Relaxed structures from a DFT study of these cases:
- an O vacancy near the interface of amorphous Al2O3 on amorphous InGaZn4O7
- an O vacancy with added 2 H near the interface of amorphous Al2O3 on amorphous InGaZn4O7

They can include metastable forms and reference structures, such as a clean host or a free molecule. Learned potentials proposed many of the starting structures, and made any amorphous part.

A periodic cell (Al52Ga11H2In11O154Zn44, charge +1, net moment 1 μB), relaxed in r2SCAN:
274
Lattice="11 0 0 0 11 0 0 0 25.5228" pbc="T T T"
O 2.175 0.323 0.015
Al 3.618 1.353 0.059
Zn 3.565 4.391 0.055
Zn 0.546 1.323 0.21
O 5.517 3.894 0.177
O 8.556 7.75 0.182
Al 10.677 4.573 0.36
Zn 2.245 6.969 0.391
Zn 10.51 7.902 0.439
Zn 5.085 8.638 0.401
Ga 6.639 0.498 0.523
O 6.996 9.728 0.598
In 7.556 5.811 0.673
O 3.205 8.843 0.802
Zn 8.615 2.303 1.424
O 2.989 5.595 1.447
O 6.011 7.194 1.44
O 3.957 1.874 1.714
O 10.416 1.55 1.839
O 6.875 1.362 2.13
O 7.756 3.978 2.07
O 0.874 7.6 2.088
In 7.744 8.446 2.135
O 10.846 4.465 2.151
In 5.701 3.188 2.278
Zn 4.461 6.51 2.384
Zn 1.349 5.692 2.58
O 8.697 6.595 2.572
Zn 2.361 8.891 2.636
Zn 10.707 10.889 2.797
O 9.539 9.352 2.972
O 1.67 10.676 3.048
Ga 3.054 0.947 3.054
Zn 0.331 2.766 3.17
O 4.873 4.867 3.323
Zn 10.482 7.665 3.514
In 8.945 4.809 3.638
O 3.803 7.904 3.619
O 6.958 9.577 3.674
O 2.158 2.421 3.809
O 4.408 10.97 3.818
Zn 6.324 0.607 3.851
O 5.476 2.493 4.397
O 1.952 5.459 4.444
Zn 5.253 8.965 4.442
Ga 8.658 10.005 4.623
O 10.199 3.36 4.712
In 3.428 3.837 4.659
O 10.296 0.155 4.8
Zn 5.748 5.755 4.821
O 0.945 8.381 4.827
O 9.955 6.313 5.04
Zn 2.619 7.287 5.065
Zn 1.068 10.334 5.153
O 7.567 5.006 5.273
O 7.678 0.434 5.366
O 6.367 7.382 5.568
Zn 4.327 0.558 5.686
In 0.378 4.823 5.739
O 8.924 8.645 5.848
Zn 9.439 1.571 5.908
Ga 8.14 6.851 5.915
O 4.655 4.662 6.08
O 2.469 0.244 6.162
In 6.461 3.242 6.171
O 5.055 9.766 6.215
O 1.838 3.568 6.632
In 10.787 7.972 6.572
O 3.294 7.718 6.812
Zn 6.654 10.785 6.913
Zn 1.517 1.636 6.985
O 5.425 1.459 7.055
O 8.215 2.48 7.137
Zn 5.38 8.141 7.226
O 0.58 6.173 7.412
Zn 2.885 9.607 7.375
O 0.833 9.473 7.488
O 10.717 1.473 7.59
O 8.713 6.839 7.743
Zn 4.692 5.128 7.944
O 6.245 4.032 8.213
Zn 2.347 6.809 8.184
O 6.775 9.591 8.427
Zn 9.705 2.86 8.528
Ga 1.978 3.813 8.486
O 5.594 6.755 8.539
Zn 4.239 1.195 8.568
Zn 0.072 10.828 8.616
Zn 6.993 2.329 8.761
Zn 7.298 5.608 8.845
O 2.553 2.1 8.872
Zn 10.219 5.717 8.881
O 3.874 10.304 8.933
O 3.11 5.123 9.072
In 8.376 8.479 9.139
O 0.395 4.013 9.37
O 8.791 4.457 9.354
O 9.536 10.125 9.679
O 2.389 7.726 9.828
O 5.698 1.388 9.931
Zn 5.705 10.239 10.049
O 8.56 2.03 10.065
O 10.39 7.147 10.198
O 1.165 10.96 10.259
O 7.525 7.071 10.432
Zn 5.552 7.345 10.362
In 2.851 9.614 10.68
Ga 8.553 0.35 10.783
Ga 1.042 7.281 10.948
In 2.135 1.691 10.97
Zn 3.494 5.112 11.049
Ga 8.417 3.668 11.094
Zn 0.369 4.373 11.31
O 4.765 8.843 11.258
O 7.182 10.325 11.326
Ga 5.41 2.472 11.376
O 3.69 3.185 11.417
O 6.599 3.911 11.36
Zn 10.789 9.986 11.394
Zn 8.973 6.938 11.741
O 3.453 0.307 11.849
O 9.598 4.942 11.844
O 1.698 5.765 11.934
O 4.931 6.163 11.925
O 1.178 8.774 12.014
O 0.696 2.663 12.144
O 9.735 0.383 12.189
O 9.395 8.617 12.676
Zn 6.49 5.28 12.796
O 8.46 2.655 12.892
H 4.46 4.931 12.986
Zn 4.761 7.888 12.987
Zn 7.765 9.616 13.02
O 5.64 1.63 13.107
Ga 10.171 1.939 13.11
Al 4.111 0.583 13.434
O 8.009 6.223 13.63
Al 1.962 6.099 13.736
Zn 0.025 8.576 13.669
Zn 9.594 5.16 13.799
Zn 4.244 3.45 13.912
O 3.013 7.513 13.865
Ga 7.098 2.408 14.115
O 6.351 8.336 14.121
O 3.214 1.822 14.214
Zn 1.509 2.71 14.17
O 0.294 6.647 14.248
O 0.216 1.2 14.381
O 10.534 3.688 14.43
O 6.237 4.072 14.395
O 2.528 4.548 14.382
O 4.21 10.013 14.364
O 7.201 10.672 14.595
O 1.235 9.6 14.834
Al 2.855 8.897 14.946
Al 7.586 7.313 14.984
Al 5.798 9.775 15.266
Al 0.35 10.972 15.55
O 7.796 1.908 15.773
O 9.144 7.755 15.844
O 9.684 10.4 15.942
Al 8.118 0.201 15.98
O 4.264 5.687 16.036
Al 10.998 6.789 16.038
Al 5.886 4.788 16.077
O 4.566 3.243 16.159
Al 10.746 3.764 16.154
Al 3.026 4.32 16.205
O 6.757 6.405 16.22
O 1.483 3.249 16.312
H 1.544 6.089 16.281
O 5.321 0.15 16.571
O 10.059 5.391 16.586
O 3.156 8.34 16.584
O 6.473 8.93 16.705
O 7.372 4.166 17.028
Al 9.709 8.985 17.004
O 0.872 0.522 17.057
Al 4.822 1.776 17.116
O 0.31 8.227 17.101
O 9.835 2.854 17.288
Al 3.557 6.484 17.494
Al 1.582 1.97 17.574
Al 7.935 2.517 17.551
Al 8.559 5.331 17.599
O 7.74 0.075 17.737
Al 6.436 7.464 17.805
Al 1.91 8.635 17.849
O 3.267 1.525 17.944
O 3.002 4.75 17.944
Al 6.098 10.266 18.003
O 6.14 2.337 18.209
O 5.067 6.51 18.457
O 7.803 6.61 18.564
O 2.448 7.206 18.666
O 9.435 9.443 18.692
O 2.224 10.035 18.836
O 1.08 2.925 18.966
O 9.184 4.586 19.143
O 5.934 8.813 19.061
O 8.745 1.928 19.152
Al 10.179 3.068 19.152
O 5.097 0.143 19.347
Al 8.931 0.165 19.275
Al 3.336 0.336 19.266
Al 2.488 4.181 19.524
Al 5.745 3.096 19.735
O 3.941 3.113 20.103
O 6.467 4.688 20.081
O 1.121 5.3 20.093
Al 5.199 5.919 20.124
O 0.717 8.416 20.14
Al 9.987 8.516 20.082
Al 8.182 5.631 20.189
O 10.667 0.264 20.264
Al 2.011 6.966 20.364
Al 1.178 10.147 20.429
O 9.322 7.007 20.491
Al 5.022 8.646 20.584
O 7.74 10.792 20.573
O 3.565 5.58 20.652
O 2.442 0.422 20.796
Al 6.099 0.35 20.906
O 10.518 3.031 20.982
O 3.294 8.342 21
O 5.901 2.077 21.165
O 5.854 7.167 21.202
Al 0.556 4.368 21.451
Al 10.739 1.425 21.695
O 9.524 9.197 21.666
O 5.284 9.98 21.678
Al 4.248 2.636 21.857
O 2.182 3.76 22.051
O 8.368 5.555 22.052
O 1.823 6.644 22.163
Al 9.024 7.303 22.219
Al 8.393 10.477 22.249
O 0.944 10.073 22.364
O 9.224 1.121 22.535
Al 3.279 5.338 22.53
Al 2.347 0.318 22.593
O 3.958 1.147 22.775
O 4.709 4.09 22.82
Al 2.965 8.074 22.776
O 6.823 0.325 22.997
O 1.065 1.613 22.954
O 10.78 4.819 22.99
O 7.623 7.954 23.017
Al 5.968 7.227 23.104
O 4.205 6.832 23.174
O 10.432 7.5 23.303
O 7.546 3.379 23.406
Al 8.95 4.577 23.361
Al 10.611 9.32 23.392
Al 5.058 10.562 23.407
O 3.246 9.851 23.509
Al 7.89 1.66 23.561
Al 0.812 6.357 23.684
Al 1.643 3.26 23.791
O 8.955 9.952 23.918
Al 6.035 4.22 24.009
O 2.273 5.087 24.103
O 5.744 8.87 24.114
O 6.532 5.884 24.218
O 1.932 7.867 24.252
Al 7.694 8.891 24.576
O 3.029 2.736 24.762
Al 2.117 9.574 25.038
O 5.043 0.414 25.098
O 0.395 3.154 25.123
O 9.067 4.724 25.144
O 0.292 9.551 25.104
O 8.009 1.473 25.285
O 0.336 6.141 25.448

A periodic cell (Al52Ga11H2In11O154Zn44, charge +2), relaxed in r2SCAN:
274
Lattice="11 0 0 0 11 0 0 0 25.5228" pbc="T T T"
O 2.186 0.332 0.003
Al 3.626 1.365 0.043
Zn 3.573 4.399 0.046
Zn 0.555 1.334 0.178
O 5.526 3.906 0.166
O 8.563 7.755 0.171
Al 10.682 4.584 0.359
Zn 2.26 6.963 0.366
Zn 10.519 7.91 0.433
Zn 5.096 8.649 0.386
Ga 6.651 0.506 0.508
O 7.006 9.736 0.583
In 7.558 5.821 0.659
O 3.215 8.843 0.788
Zn 8.625 2.319 1.402
O 2.994 5.599 1.442
O 6.019 7.204 1.429
O 3.955 1.894 1.702
O 10.427 1.566 1.816
O 6.881 1.372 2.117
O 7.767 3.989 2.059
O 0.881 7.605 2.09
In 7.749 8.451 2.115
O 10.851 4.472 2.153
In 5.717 3.197 2.252
Zn 4.469 6.521 2.365
Zn 1.355 5.703 2.571
O 8.708 6.61 2.579
Zn 2.376 8.888 2.61
Zn 10.7 10.892 2.735
O 9.547 9.359 2.943
Ga 3.06 0.956 3.031
O 1.674 10.68 3.015
Zn 0.336 2.768 3.159
O 4.894 4.878 3.302
Zn 10.481 7.668 3.501
In 8.956 4.813 3.626
O 3.808 7.906 3.61
O 6.961 9.584 3.651
Zn 6.316 0.61 3.828
O 2.156 2.408 3.831
O 4.401 10.977 3.813
O 5.469 2.502 4.378
O 1.964 5.451 4.437
Zn 5.267 8.961 4.42
In 3.458 3.84 4.61
Ga 8.667 10.016 4.585
O 10.206 3.356 4.714
O 10.307 0.167 4.761
Zn 5.759 5.763 4.803
O 0.953 8.392 4.831
O 9.966 6.317 5.038
Zn 1.095 10.348 5.04
Zn 2.624 7.287 5.051
O 7.682 0.44 5.334
O 7.576 5.009 5.266
O 6.375 7.387 5.553
Zn 4.31 0.53 5.688
In 0.39 4.829 5.728
O 8.937 8.658 5.81
Zn 9.427 1.574 5.853
Ga 8.155 6.871 5.879
In 6.453 3.251 6.14
O 4.654 4.666 6.063
O 2.442 0.212 6.163
O 5.066 9.759 6.196
In 10.79 7.992 6.564
O 1.818 3.561 6.668
O 3.293 7.704 6.806
Zn 1.482 1.652 6.865
Zn 6.665 10.771 6.873
O 5.414 1.454 7.053
O 8.195 2.445 7.112
Zn 5.349 8.127 7.198
O 0.589 6.175 7.404
Zn 2.837 9.579 7.379
O 10.723 1.451 7.561
O 0.84 9.392 7.609
O 8.716 6.872 7.718
Zn 4.672 5.109 7.932
O 6.236 4.017 8.205
Zn 2.351 6.798 8.186
Zn 9.706 2.841 8.447
O 6.771 9.62 8.42
Zn 4.205 1.169 8.546
Ga 1.955 3.791 8.517
O 5.585 6.752 8.52
Zn 0.102 10.837 8.615
Zn 6.933 2.26 8.677
Zn 7.285 5.642 8.717
Zn 10.259 5.741 8.854
O 3.837 10.291 8.918
O 2.586 2.125 8.98
O 3.11 5.094 9.088
In 8.321 8.457 9.137
O 8.801 4.483 9.177
O 0.379 3.994 9.415
O 9.523 10.092 9.638
O 2.413 7.686 9.844
O 5.681 1.373 9.918
O 8.569 2.03 10.039
Zn 5.674 10.206 10.027
O 10.398 7.059 10.276
O 1.124 10.971 10.303
O 7.531 7.02 10.432
Zn 5.533 7.279 10.375
Ga 8.515 0.318 10.685
In 2.829 9.601 10.671
Ga 8.385 3.749 10.836
In 2.133 1.691 11.013
Ga 1.069 7.238 10.96
Zn 3.512 5.108 11.053
O 4.762 8.841 11.221
Zn 0.347 4.372 11.349
Zn 10.733 9.864 11.318
O 7.164 10.322 11.305
Ga 5.434 2.424 11.38
O 6.647 3.836 11.39
O 3.764 3.226 11.654
O 3.453 0.302 11.833
O 9.524 4.81 11.834
Zn 8.962 6.871 11.793
O 4.89 6.147 11.93
O 1.714 5.732 11.954
O 1.177 8.754 11.996
O 9.658 0.275 12.148
O 0.665 2.64 12.208
Zn 6.366 5.275 12.745
O 9.396 8.576 12.687
Ga 10.153 1.764 13.002
Zn 4.833 7.919 12.957
Zn 7.792 9.648 13.006
O 5.626 1.559 13.107
O 8.529 2.663 13.216
Al 4.087 0.553 13.43
O 7.939 6.148 13.604
Zn 8.935 4.529 13.714
Al 2.113 6.144 13.712
Zn 0.045 8.576 13.664
Zn 4.218 3.375 13.838
O 3.098 7.583 13.833
O 6.432 8.392 14.083
O 3.165 1.757 14.231
Ga 7.003 2.257 14.207
Zn 1.516 2.719 14.192
O 6.136 4.025 14.315
O 2.647 4.555 14.321
H 0.014 5.122 14.32
O 0.49 6.719 14.307
O 4.242 10.022 14.362
O 0.044 1.421 14.519
O 10.69 4.205 14.521
O 7.218 10.764 14.586
O 1.251 9.725 14.745
Al 7.625 7.312 14.943
Al 2.855 8.952 14.922
Al 5.828 9.81 15.252
Al 0.336 0.046 15.534
O 9.178 7.791 15.793
O 7.739 1.913 15.877
O 9.688 10.441 15.942
Al 8.11 0.213 16.038
Al 5.886 4.814 16.032
O 4.269 5.714 16.015
Al 0.045 6.853 16.053
O 4.604 3.25 16.167
Al 3.088 4.325 16.19
O 6.749 6.443 16.174
O 1.54 3.271 16.278
Al 10.877 3.971 16.309
H 1.526 5.982 16.341
O 5.348 0.185 16.569
O 3.132 8.365 16.55
O 10.11 5.532 16.749
O 6.456 8.948 16.685
O 0.916 0.546 17.032
O 7.4 4.231 16.958
Al 9.725 9.012 16.986
O 0.351 8.303 17.058
Al 4.869 1.803 17.151
O 9.858 2.973 17.244
Al 3.555 6.489 17.487
Al 1.625 1.986 17.558
Al 7.961 2.612 17.561
Al 8.561 5.377 17.631
O 7.743 0.001 17.77
Al 6.422 7.482 17.78
Al 1.935 8.676 17.847
O 3.033 4.751 17.935
O 3.298 1.553 17.953
Al 6.089 10.269 18.004
O 6.185 2.398 18.232
O 5.069 6.511 18.433
O 7.782 6.643 18.571
O 2.451 7.226 18.649
O 9.475 9.433 18.684
O 2.249 10.065 18.841
O 1.084 2.961 18.918
O 5.895 8.82 19.043
O 8.811 1.908 19.072
Al 10.198 3.085 19.143
O 9.122 4.562 19.16
Al 8.945 0.148 19.264
O 5.119 0.182 19.34
Al 3.354 0.368 19.281
Al 2.511 4.207 19.524
Al 5.748 3.123 19.76
O 3.944 3.121 20.111
O 6.46 4.716 20.095
O 1.124 5.312 20.074
Al 5.198 5.948 20.11
O 0.735 8.428 20.13
Al 10.005 8.508 20.078
Al 8.162 5.646 20.21
O 10.681 0.269 20.263
Al 2.014 6.983 20.353
Al 1.19 10.161 20.43
O 9.34 6.998 20.485
O 3.565 5.594 20.634
Al 5.016 8.665 20.581
O 7.757 10.81 20.569
O 2.449 0.445 20.803
Al 6.119 0.37 20.91
O 10.54 3.039 20.961
O 3.292 8.355 20.993
O 5.91 2.096 21.179
O 5.856 7.189 21.192
Al 0.563 4.388 21.442
Al 10.75 1.435 21.688
O 9.532 9.198 21.655
O 5.282 10.003 21.665
Al 4.249 2.646 21.867
O 2.185 3.777 22.044
O 8.362 5.575 22.061
O 1.824 6.651 22.152
Al 9.033 7.318 22.214
Al 8.409 10.486 22.241
O 0.952 10.082 22.364
O 9.232 1.136 22.525
Al 3.282 5.353 22.524
Al 2.352 0.33 22.599
O 3.962 1.158 22.785
O 4.71 4.107 22.816
Al 2.966 8.087 22.768
O 6.833 0.333 22.986
O 1.069 1.626 22.955
O 10.781 4.83 22.979
O 7.628 7.971 23.005
Al 5.972 7.243 23.095
O 4.208 6.846 23.162
O 10.436 7.511 23.302
O 7.552 3.393 23.398
Al 8.954 4.591 23.36
Al 10.623 9.328 23.393
Al 5.064 10.572 23.401
Al 7.896 1.673 23.547
O 3.253 9.858 23.503
Al 0.814 6.367 23.677
Al 1.646 3.278 23.784
O 8.97 9.963 23.91
Al 6.041 4.236 23.997
O 2.277 5.103 24.098
O 5.75 8.883 24.101
O 6.533 5.9 24.211
O 1.932 7.878 24.242
Al 7.705 8.901 24.564
O 3.032 2.751 24.753
Al 2.125 9.582 25.031
O 5.052 0.423 25.093
O 0.4 3.171 25.116
O 9.072 4.733 25.142
O 0.301 9.562 25.107
O 8.018 1.483 25.272
O 0.343 6.151 25.445

A periodic cell (Al52Ga11H2In11O154Zn44, charge +2), relaxed in r2SCAN:
274
Lattice="11 0 0 0 11 0 0 0 25.5228" pbc="T T T"
Al 3.623 1.355 0.028
Zn 3.52 4.352 0.044
Zn 0.559 1.324 0.21
O 5.475 3.85 0.173
O 8.586 7.761 0.197
Al 10.693 4.552 0.348
Zn 2.251 6.983 0.418
Zn 10.535 7.89 0.449
Zn 5.105 8.653 0.426
Ga 6.651 0.507 0.518
O 7.029 9.74 0.59
In 7.592 5.831 0.7
O 3.219 8.847 0.808
Zn 8.616 2.325 1.41
O 2.99 5.577 1.432
O 6.029 7.207 1.452
O 3.92 1.901 1.686
O 10.419 1.564 1.827
O 6.868 1.382 2.119
O 7.749 3.994 2.07
O 10.852 4.453 2.14
O 0.886 7.598 2.089
In 7.757 8.462 2.141
In 5.69 3.197 2.265
Zn 4.462 6.514 2.365
Zn 1.347 5.683 2.572
O 8.71 6.605 2.581
Zn 2.366 8.906 2.64
Zn 10.702 10.903 2.781
Ga 3.046 0.964 3.036
O 9.547 9.365 2.974
O 1.665 10.69 3.032
Zn 0.327 2.769 3.176
O 4.879 4.881 3.314
Zn 10.491 7.679 3.515
In 8.94 4.816 3.644
O 3.806 7.907 3.608
O 6.959 9.601 3.665
Zn 6.32 0.619 3.835
O 2.152 2.428 3.821
O 4.402 10.984 3.794
O 5.449 2.505 4.391
O 1.949 5.47 4.438
Zn 5.25 8.985 4.425
In 3.434 3.854 4.635
Ga 8.66 10.034 4.615
O 10.197 3.377 4.719
O 10.295 0.187 4.79
Zn 5.744 5.782 4.81
O 0.949 8.405 4.823
O 9.95 6.335 5.042
Zn 2.618 7.299 5.054
Zn 1.068 10.363 5.134
O 7.559 5.025 5.273
O 7.674 0.463 5.35
O 6.366 7.409 5.552
Zn 4.324 0.591 5.661
In 0.375 4.853 5.737
O 8.926 8.675 5.837
Zn 9.426 1.6 5.89
Ga 8.14 6.885 5.9
O 4.641 4.689 6.067
O 2.463 0.287 6.15
In 6.444 3.271 6.158
O 5.044 9.796 6.197
In 10.787 8.009 6.567
O 1.818 3.602 6.661
O 3.283 7.748 6.802
Zn 1.495 1.683 6.931
Zn 6.646 10.812 6.893
O 5.413 1.489 7.049
O 8.194 2.485 7.135
Zn 5.363 8.167 7.202
Zn 2.876 9.64 7.346
O 0.577 6.208 7.41
O 0.825 9.515 7.484
O 10.716 1.513 7.585
O 8.698 6.88 7.731
Zn 4.666 5.151 7.931
O 6.225 4.059 8.205
Zn 2.344 6.849 8.183
O 6.764 9.635 8.418
Zn 4.21 1.237 8.546
Zn 9.694 2.89 8.499
Ga 1.944 3.859 8.507
O 5.569 6.787 8.517
Zn 0.067 10.868 8.61
Zn 6.962 2.341 8.727
Zn 7.273 5.663 8.777
Zn 10.222 5.769 8.87
O 3.838 10.355 8.907
O 2.573 2.183 8.954
O 3.097 5.16 9.083
In 8.345 8.499 9.138
O 8.779 4.504 9.263
O 0.375 4.059 9.412
O 9.507 10.161 9.661
O 2.355 7.773 9.821
O 5.671 1.441 9.919
Zn 5.664 10.257 10.017
O 8.55 2.079 10.087
O 10.363 7.185 10.204
O 1.117 0.02 10.28
O 7.497 7.084 10.424
Zn 5.511 7.34 10.357
Ga 8.496 0.367 10.735
In 2.814 9.674 10.65
Ga 1.015 7.335 10.949
In 2.104 1.757 10.989
Ga 8.393 3.771 10.972
Zn 3.481 5.195 11.046
O 4.724 8.891 11.204
O 7.126 10.373 11.316
Ga 5.415 2.512 11.364
O 6.609 3.933 11.365
Zn 0.346 4.441 11.355
Zn 10.736 9.992 11.365
O 3.737 3.309 11.632
O 3.451 0.396 11.803
O 9.545 4.973 11.81
Zn 8.938 6.947 11.752
O 1.677 5.826 11.948
O 4.881 6.193 11.918
O 1.15 8.827 12.017
O 0.63 2.688 12.148
O 9.64 0.376 12.19
O 9.328 8.643 12.641
Zn 6.396 5.356 12.734
Zn 4.772 7.933 12.918
Ga 10.109 1.904 13.034
Zn 7.701 9.645 13.009
O 5.639 1.671 13.107
O 8.498 2.856 13.097
Al 4.08 0.705 13.395
O 7.923 6.2 13.639
Al 2.008 6.207 13.721
Zn 10.914 8.63 13.677
Zn 4.153 3.512 13.771
Zn 9.255 4.848 13.763
O 3.054 7.641 13.842
O 6.301 8.382 14.087
O 3.113 1.895 14.173
Ga 7.016 2.477 14.161
Zn 1.431 2.848 14.16
O 6.043 4.142 14.325
O 4.174 10.149 14.289
O 2.668 4.687 14.376
O 0.484 6.886 14.36
O 0 1.464 14.518
O 10.776 4.09 14.457
O 7.171 10.676 14.613
Al 2.719 9.152 14.674
O 1.13 9.848 14.657
Al 7.497 7.332 14.968
Al 5.721 9.833 15.242
Al 0.274 0.124 15.541
O 7.716 1.924 15.81
O 8.945 7.882 15.849
Al 8.067 0.211 16.001
O 9.669 10.476 15.971
Al 5.824 4.824 16.074
Al 0.161 6.752 16.077
O 4.571 3.335 16.206
Al 10.8 3.905 16.173
Al 2.99 4.359 16.229
O 6.633 6.445 16.206
O 1.506 3.288 16.327
O 4.151 5.801 16.274
H 3.506 7.828 16.29
H 1.568 5.921 16.419
O 2.989 8.651 16.389
O 5.3 0.226 16.553
O 10.074 5.512 16.662
O 6.132 8.891 16.702
O 0.926 0.555 17.033
O 7.382 4.241 16.95
O 0.311 8.25 17.047
Al 9.682 9.004 16.963
Al 4.843 1.844 17.133
O 9.838 2.96 17.235
Al 7.958 2.617 17.51
Al 1.617 2 17.583
Al 8.573 5.372 17.611
O 7.69 10.911 17.726
Al 6.397 7.449 17.823
Al 3.649 6.082 17.942
Al 1.857 8.662 17.876
O 3.297 1.562 17.971
Al 6.014 10.234 17.979
O 3.017 4.488 18.111
O 6.187 2.386 18.211
O 5.183 6.389 18.644
O 7.808 6.63 18.576
O 2.536 7.224 18.596
O 9.486 9.417 18.678
O 2.258 10.052 18.821
O 8.78 1.861 19.026
O 1.056 2.852 19.019
Al 10.176 3.041 19.124
O 9.144 4.545 19.133
O 5.92 8.784 19.084
Al 8.914 0.105 19.226
O 5.116 0.149 19.344
Al 3.358 0.359 19.274
Al 2.475 4.024 19.749
Al 5.81 3.047 19.777
O 1.118 5.329 20.048
O 0.76 8.414 20.032
Al 10.014 8.476 20.059
O 4.012 3.019 20.21
O 6.538 4.62 20.183
Al 8.21 5.612 20.21
O 10.683 0.263 20.264
Al 5.288 5.838 20.314
Al 2.017 6.969 20.347
Al 1.185 10.162 20.419
O 9.405 6.947 20.499
Al 5.044 8.594 20.607
O 7.776 10.757 20.567
O 3.593 5.536 20.657
O 2.471 0.403 20.8
Al 6.136 0.282 20.891
O 10.453 3.067 20.966
O 3.314 8.29 20.984
O 6.022 2.014 21.194
O 5.906 7.154 21.278
Al 0.453 4.452 21.413
O 9.546 9.158 21.641
Al 10.733 1.454 21.66
O 5.302 9.942 21.68
Al 4.416 2.55 21.916
O 2.094 3.808 21.926
O 8.357 5.57 22.068
O 1.818 6.646 22.144
Al 9.046 7.305 22.224
Al 8.44 10.463 22.242
O 0.98 10.022 22.345
O 9.234 1.123 22.519
Al 3.261 5.314 22.521
Al 2.368 0.291 22.588
O 4.007 1.089 22.786
O 4.722 4.065 22.822
Al 2.976 8.05 22.775
O 1.084 1.603 22.893
O 6.857 0.272 23.018
O 10.745 4.839 22.988
O 7.652 7.948 23.052
O 4.213 6.795 23.171
Al 5.988 7.224 23.163
O 10.452 7.494 23.31
O 7.535 3.371 23.415
Al 8.924 4.585 23.38
Al 10.654 9.301 23.401
Al 5.086 10.523 23.417
O 3.266 9.818 23.502
Al 7.899 1.647 23.552
Al 1.625 3.239 23.72
Al 0.821 6.346 23.689
O 9.012 9.947 23.905
Al 6.034 4.212 24.043
O 2.252 5.04 24.051
O 5.752 8.849 24.133
O 6.547 5.869 24.257
O 1.956 7.836 24.257
Al 7.74 8.905 24.586
O 3.026 2.714 24.685
Al 2.142 9.562 25.034
O 5.051 0.397 25.105
O 0.396 3.139 25.08
O 0.325 9.53 25.107
O 9.071 4.714 25.158
O 8.024 1.473 25.279
O 0.357 6.122 25.45
O 2.182 0.321 25.495
